Relaxed structures from a DFT study of a free-standing 0.38 nm thick (110) film of NiSi2 (Fm-3m); 2 atomic layers

They can include metastable forms, forms that only their symmetry keeps from distorting, and reference structures, such as a clean host or a free molecule. Many lattices were held, and may come from another functional.

A film (2 Ni and 4 Si atoms), relaxed in PBEsol:
6
Lattice="3.8064 0 0 0 5.3831 0 0 0 16.9" pbc="T T F"
Ni 1.903 2.692 7.434
Si 0 1.274 7.563
Si 0 4.109 7.563
Si 1.903 1.418 9.337
Si 1.903 3.965 9.337
Ni 0 0 9.466

A film (2 Ni and 4 Si atoms), relaxed in r2SCAN:
6
Lattice="3.8064 0 0 0 5.3831 0 0 0 16.9" pbc="T T F"
Ni 1.903 2.692 7.423
Si 0 1.258 7.568
Si 0 4.125 7.568
Si 1.903 1.434 9.332
Si 1.903 3.949 9.332
Ni 0 0 9.477
